Relaxed structures from a DFT study of these cases:
- N in place of one Mo atom 1.1 Å below the Si-terminated tetragonal MoSi2(112) surface
- N in place of one Mo atom 3.1 Å below the Si-terminated tetragonal MoSi2(112) surface
- N in place of one Mo atom 5.0 Å below the Si-terminated tetragonal MoSi2(112) surface

They can include metastable forms, forms that only their symmetry keeps from distorting, and reference structures, such as a clean host or a free molecule. Many lattices were held, and may come from another functional. Learned potentials proposed many of the starting structures, and made any amorphous part.

A slab (19 Mo, 1 N and 48 Si atoms), relaxed in rev-vdW-DF2 with the first 20 atoms held:
68
Lattice="9.0932 0 0 -4.5466 9.0856 0 0 0 24" pbc="T T F"
Si 2.273 3.452 5.5
Si 6.82 3.452 5.5
Si -2.273 7.995 5.5
Si 2.273 7.995 5.5
Si 0 2.289 6.172
Si 4.546 2.289 6.172
Si 0 6.832 6.172
Si 4.546 6.832 6.172
Mo 2.273 1.168 6.82
Mo 6.82 1.168 6.82
Mo -2.273 5.711 6.82
Mo 2.273 5.711 6.82
Si 0 0.047 7.468
Si 4.546 0.047 7.468
Si 0 4.59 7.468
Si 4.546 4.59 7.468
Si 2.273 3.426 8.141
Si 6.82 3.426 8.141
Si -2.273 7.969 8.141
Si 2.273 7.969 8.141
Mo 0.006 2.295 8.798
Mo 4.541 2.293 8.802
Mo 0.001 6.835 8.801
Mo 4.546 6.836 8.792
Si 2.272 1.16 9.402
Si 6.82 1.164 9.398
Si -2.272 5.703 9.417
Si 2.272 5.706 9.402
Si -0.004 0.007 10.095
Si 4.553 0.003 10.104
Si 4.551 4.547 10.094
Si -0.007 4.552 10.119
Mo 6.821 3.422 10.75
Mo -2.27 7.962 10.734
Mo 2.265 3.423 10.78
Mo 2.276 7.97 10.752
Si -0.008 2.302 11.413
Si 4.558 2.29 11.417
Si -0.003 6.834 11.436
Si 4.553 6.821 11.405
Si 2.283 1.162 12.098
Si 6.811 1.156 12.067
Si -2.264 5.669 12.11
Si 2.262 5.695 12.089
Mo 0.004 0.001 12.721
Mo 4.548 4.548 12.693
Mo -0.018 4.556 12.769
Mo -0.001 9.076 12.752
Si -2.258 8.032 13.194
Si 2.325 3.41 13.346
Si 2.324 7.956 13.313
Si 6.772 3.452 13.386
Si -0.073 2.218 14.043
Si 4.521 2.256 14.123
Si 4.557 6.734 14.115
Si 0.043 6.826 14.255
Mo 6.805 1.126 14.597
Mo 2.344 5.666 14.62
Mo 2.241 1.113 14.655
Si -0.896 4.636 15.239
Si -0.051 0.125 15.348
Si 4.472 4.485 15.309
Si 4.525 0.195 15.434
Si -2.576 7.356 15.366
Si 1.52 3.443 15.649
N -1.161 6.345 15.566
Si 2.003 7.86 15.733
Si 6.469 3.171 15.979

A slab (19 Mo, 1 N and 48 Si atoms), relaxed in rev-vdW-DF2 with the first 20 atoms held:
68
Lattice="9.0932 0 0 -4.5466 9.0856 0 0 0 24" pbc="T T F"
Si 2.273 3.452 5.5
Si 6.82 3.452 5.5
Si -2.273 7.995 5.5
Si 2.273 7.995 5.5
Si 0 2.289 6.172
Si 4.546 2.289 6.172
Si 0 6.832 6.172
Si 4.546 6.832 6.172
Mo 2.273 1.168 6.82
Mo 6.82 1.168 6.82
Mo -2.273 5.711 6.82
Mo 2.273 5.711 6.82
Si 0 0.047 7.468
Si 4.546 0.047 7.468
Si 0 4.59 7.468
Si 4.546 4.59 7.468
Si 2.273 3.426 8.141
Si 6.82 3.426 8.141
Si -2.273 7.969 8.141
Si 2.273 7.969 8.141
Mo 0.005 2.295 8.801
Mo 4.543 2.293 8.805
Mo -0.003 6.836 8.803
Mo 4.55 6.837 8.8
Si 2.272 1.157 9.399
Si 6.818 1.165 9.4
Si -2.273 5.706 9.421
Si 2.274 5.71 9.4
Si 4.547 0.003 10.095
Si 9.088 0.004 10.089
Si 0.001 4.55 10.106
Si 4.554 4.55 10.097
Mo 2.271 3.434 10.767
Mo 6.822 3.422 10.758
Mo -2.277 7.947 10.786
Mo 2.275 7.964 10.752
Si -0.007 2.295 11.404
Si 4.545 2.298 11.422
Si 0.006 6.834 11.413
Si 4.544 6.834 11.421
Si 2.271 1.143 12.066
Si 6.805 1.154 12.083
Si -2.275 5.661 12.127
Si 2.287 5.692 12.088
Mo -0.013 0.032 12.68
Mo 4.541 0.005 12.7
Mo 4.554 4.551 12.73
Mo 0.008 4.561 12.767
Si 2.277 3.4 13.32
Si 6.832 3.445 13.319
Si 2.301 7.95 13.319
Si -2.287 7.996 13.33
Si -0.024 2.236 14.045
Si 4.535 2.268 14.137
Si 0.05 6.846 14.082
Si 4.572 6.802 14.115
Mo 2.239 1.115 14.603
Mo 6.792 1.122 14.648
Mo 2.341 5.65 14.657
Si -0.021 0.104 15.29
Si -0.131 9.057 15.328
Si 4.659 4.541 15.369
Si 0.189 4.611 15.37
Si -2.608 7.613 15.727
Si 2.62 3.272 15.765
Si 2.088 7.892 15.788
Si 6.744 3.335 15.945
N -1.038 4.261 16.438

A slab (19 Mo, 1 N and 48 Si atoms), relaxed in rev-vdW-DF2 with the first 20 atoms held:
68
Lattice="9.0932 0 0 -4.5466 9.0856 0 0 0 24" pbc="T T F"
Si 2.273 3.452 5.5
Si 6.82 3.452 5.5
Si -2.273 7.995 5.5
Si 2.273 7.995 5.5
Si 0 2.289 6.172
Si 4.546 2.289 6.172
Si 0 6.832 6.172
Si 4.546 6.832 6.172
Mo 2.273 1.168 6.82
Mo 6.82 1.168 6.82
Mo -2.273 5.711 6.82
Mo 2.273 5.711 6.82
Si 0 0.047 7.468
Si 4.546 0.047 7.468
Si 0 4.59 7.468
Si 4.546 4.59 7.468
Si 2.273 3.426 8.141
Si 6.82 3.426 8.141
Si -2.273 7.969 8.141
Si 2.273 7.969 8.141
Mo 0 2.295 8.794
Mo 4.547 2.295 8.788
Mo 0 6.84 8.825
Mo 4.547 6.829 8.773
Si 2.269 1.158 9.399
Si 6.824 1.158 9.399
Si -2.273 5.698 9.407
Si 2.273 5.698 9.406
Si 4.548 0.016 10.116
Si 0.001 4.542 10.112
Si 4.546 4.527 10.089
Si 0.001 0.019 10.186
Mo 2.271 3.421 10.756
Mo 6.823 3.421 10.755
Mo -2.291 7.962 10.757
Mo 2.291 7.962 10.756
Si 4.547 6.77 11.273
Si -0.001 2.288 11.422
Si 4.547 2.292 11.412
Si 0 6.88 11.46
Si 2.305 1.136 12.081
Si 6.792 1.137 12.079
Si -2.269 5.727 12.127
Si 2.269 5.727 12.127
Mo 4.547 0.059 12.718
Mo -0.001 4.552 12.701
Mo 4.545 4.572 12.726
Si -2.759 8.131 13.216
Si 2.76 8.131 13.215
Si 2.289 3.395 13.319
Si 6.802 3.396 13.317
N 4.547 8.082 13.754
Si 4.547 2.281 14.073
Si 0 2.374 14.129
Si 0 6.804 14.066
Si 4.547 6.445 14.444
Mo 2.312 1.14 14.642
Mo 6.782 1.141 14.635
Mo -2.247 5.591 14.665
Mo 2.249 5.59 14.668
Si -0.002 0.22 15.149
Si -0.003 4.525 15.311
Si 4.548 0.188 15.372
Si 4.542 4.305 15.415
Si -1.941 7.844 15.517
Si 1.94 7.846 15.516
Si 2.163 3.321 15.875
Si 6.907 3.322 15.868

A slab (19 Mo, 1 N and 48 Si atoms), relaxed in rev-vdW-DF2 with the first 20 atoms held:
68
Lattice="9.0932 0 0 -4.5466 9.0856 0 0 0 24" pbc="T T F"
Si 2.273 3.452 5.5
Si 6.82 3.452 5.5
Si -2.273 7.995 5.5
Si 2.273 7.995 5.5
Si 0 2.289 6.172
Si 4.546 2.289 6.172
Si 0 6.832 6.172
Si 4.546 6.832 6.172
Mo 2.273 1.168 6.82
Mo 6.82 1.168 6.82
Mo -2.273 5.711 6.82
Mo 2.273 5.711 6.82
Si 0 0.047 7.468
Si 4.546 0.047 7.468
Si 0 4.59 7.468
Si 4.546 4.59 7.468
Si 2.273 3.426 8.141
Si 6.82 3.426 8.141
Si -2.273 7.969 8.141
Si 2.273 7.969 8.141
Mo 0.003 2.292 8.787
Mo 4.546 2.305 8.774
Mo -0.004 6.829 8.791
Mo 4.552 6.837 8.759
Si 2.283 1.155 9.402
Si 6.813 1.156 9.396
Si -2.285 5.705 9.413
Si 2.288 5.702 9.412
Si 4.554 0.024 10.093
Si 0.002 4.54 10.107
Si 4.546 4.571 10.114
Si 0.002 0.01 10.158
Mo 2.276 3.413 10.745
Mo 6.826 3.416 10.744
Mo -2.249 7.957 10.731
Mo 2.243 7.954 10.687
Si 0.008 2.301 11.427
Si 4.546 2.288 11.426
Si 0.017 6.826 11.439
Si 4.572 7.024 11.588
Si 2.196 1.072 12.078
Si 6.912 1.109 12.071
Si -2.311 5.688 12.08
Si 2.298 5.686 12.088
Mo 4.587 0.02 12.671
Mo 0.008 4.526 12.717
Mo 4.545 4.529 12.717
Si 2.363 7.928 13.247
N 4.268 7.9 13.201
Si 2.279 3.37 13.306
Si 6.815 3.387 13.309
Si -2.04 7.904 13.292
Si 4.555 2.222 14.097
Si -0.004 2.424 14.293
Si 0.036 6.857 14.309
Si -0.004 0.04 14.491
Si 4.522 6.611 14.479
Mo 2.309 1.083 14.605
Mo 6.804 1.103 14.639
Mo -2.268 5.633 14.64
Mo 2.265 5.592 14.686
Si 4.539 -0.001 15.314
Si 4.535 4.359 15.335
Si -0.015 4.594 15.364
Si -2.744 7.895 15.701
Si 2.371 7.903 15.735
Si 2.191 3.267 15.815
Si 6.821 3.307 15.81

A slab (19 Mo, 1 N and 48 Si atoms), relaxed in rev-vdW-DF2 with the first 20 atoms held:
68
Lattice="9.0932 0 0 -4.5466 9.0856 0 0 0 24" pbc="T T F"
Si 2.273 3.452 5.5
Si 6.82 3.452 5.5
Si -2.273 7.995 5.5
Si 2.273 7.995 5.5
Si 0 2.289 6.172
Si 4.546 2.289 6.172
Si 0 6.832 6.172
Si 4.546 6.832 6.172
Mo 2.273 1.168 6.82
Mo 6.82 1.168 6.82
Mo -2.273 5.711 6.82
Mo 2.273 5.711 6.82
Si 0 0.047 7.468
Si 4.546 0.047 7.468
Si 0 4.59 7.468
Si 4.546 4.59 7.468
Si 2.273 3.426 8.141
Si 6.82 3.426 8.141
Si -2.273 7.969 8.141
Si 2.273 7.969 8.141
Mo -0.023 6.832 8.731
Mo 0 2.281 8.787
Mo 4.554 2.28 8.789
Mo 4.566 6.831 8.768
Si 2.272 1.131 9.393
Si 6.828 1.149 9.394
Si -2.26 5.693 9.407
Si 2.281 5.867 9.547
Si 0.031 4.564 10.097
Si 4.515 4.556 10.085
Si 4.464 9.026 10.103
Si 0.088 9.057 10.091
Mo 2.276 3.38 10.737
Mo 6.824 3.4 10.725
Mo -2.242 7.948 10.727
N 2.014 6.849 11.256
Si 0.014 2.26 11.41
Si 4.544 2.272 11.417
Si 0.109 6.847 11.386
Si 4.671 6.841 11.408
Si 2.281 1.09 12.036
Si 6.821 1.16 12.067
Si -2.238 5.654 12.069
Si 2.287 5.394 12.215
Mo 4.543 0.015 12.725
Mo -0.027 4.489 12.723
Mo 4.567 4.532 12.697
Si 2.292 7.947 12.712
Mo 4.555 9.067 12.691
Si 2.266 3.254 13.332
Si 6.829 3.369 13.283
Si -2.245 7.9 13.279
Si -0.001 6.761 14.12
Si -0.019 2.271 14.211
Si 4.547 2.265 14.193
Si 4.483 6.786 14.186
Mo 2.27 1.053 14.623
Mo 6.824 1.119 14.628
Mo 2.275 5.528 14.646
Mo -2.272 5.615 14.636
Si 4.507 0.022 15.349
Si -0.047 4.509 15.338
Si 4.517 4.51 15.321
Si 4.452 9.078 15.301
Si 2.009 7.822 15.354
Si -2.549 7.813 15.722
Si 2.099 3.271 15.809
Si 6.653 3.29 15.75

A slab (19 Mo, 1 N and 48 Si atoms), relaxed in rev-vdW-DF2 with the first 20 atoms held:
68
Lattice="9.0932 0 0 -4.5466 9.0856 0 0 0 24" pbc="T T F"
Si 2.273 3.452 5.5
Si 6.82 3.452 5.5
Si -2.273 7.995 5.5
Si 2.273 7.995 5.5
Si 0 2.289 6.172
Si 4.546 2.289 6.172
Si 0 6.832 6.172
Si 4.546 6.832 6.172
Mo 2.273 1.168 6.82
Mo 6.82 1.168 6.82
Mo -2.273 5.711 6.82
Mo 2.273 5.711 6.82
Si 0 0.047 7.468
Si 4.546 0.047 7.468
Si 0 4.59 7.468
Si 4.546 4.59 7.468
Si 2.273 3.426 8.141
Si 6.82 3.426 8.141
Si -2.273 7.969 8.141
Si 2.273 7.969 8.141
Mo 0.021 2.302 8.774
Mo 4.539 2.273 8.792
Mo 0.005 6.831 8.777
Mo 4.553 6.814 8.765
Si 6.804 1.329 9.291
Si 2.249 1.129 9.412
Si -2.268 5.707 9.416
Si 2.282 5.766 9.43
Si 0.013 4.544 10.087
Si 4.552 4.541 10.085
Si 0.006 9.026 10.122
Si 4.328 9.003 10.15
N 2.47 9.083 10.401
Mo 2.282 3.407 10.735
Mo 6.828 3.441 10.734
Mo -2.275 7.934 10.747
Si 0.004 2.246 11.411
Si 4.586 2.252 11.424
Si 4.517 6.843 11.42
Si 0.077 6.866 11.402
Si 6.837 1.03 11.952
Si 2.276 1.11 12.057
Si 2.284 5.641 12.06
Si -2.254 5.673 12.072
Mo 0.017 4.537 12.7
Mo 4.554 4.536 12.697
Mo -0.022 9.072 12.746
Mo -4.486 9.072 12.788
Si 2.292 7.867 13.124
Si 2.299 3.372 13.275
Si 6.85 3.356 13.257
Si -2.245 7.894 13.292
Si -0.008 2.256 14.155
Si 4.547 2.254 14.155
Si -0.019 6.782 14.193
Si 4.54 6.785 14.191
Mo 2.294 1.076 14.632
Mo 6.834 1.081 14.572
Mo -2.264 5.596 14.642
Mo 2.286 5.597 14.62
Si -0.051 4.526 15.314
Si 4.498 4.522 15.308
Si 4.516 0.015 15.356
Si 9.026 0.019 15.375
Si 2.035 7.827 15.615
Si 6.565 3.245 15.71
Si 2.023 3.284 15.732
Si -2.564 7.818 15.732
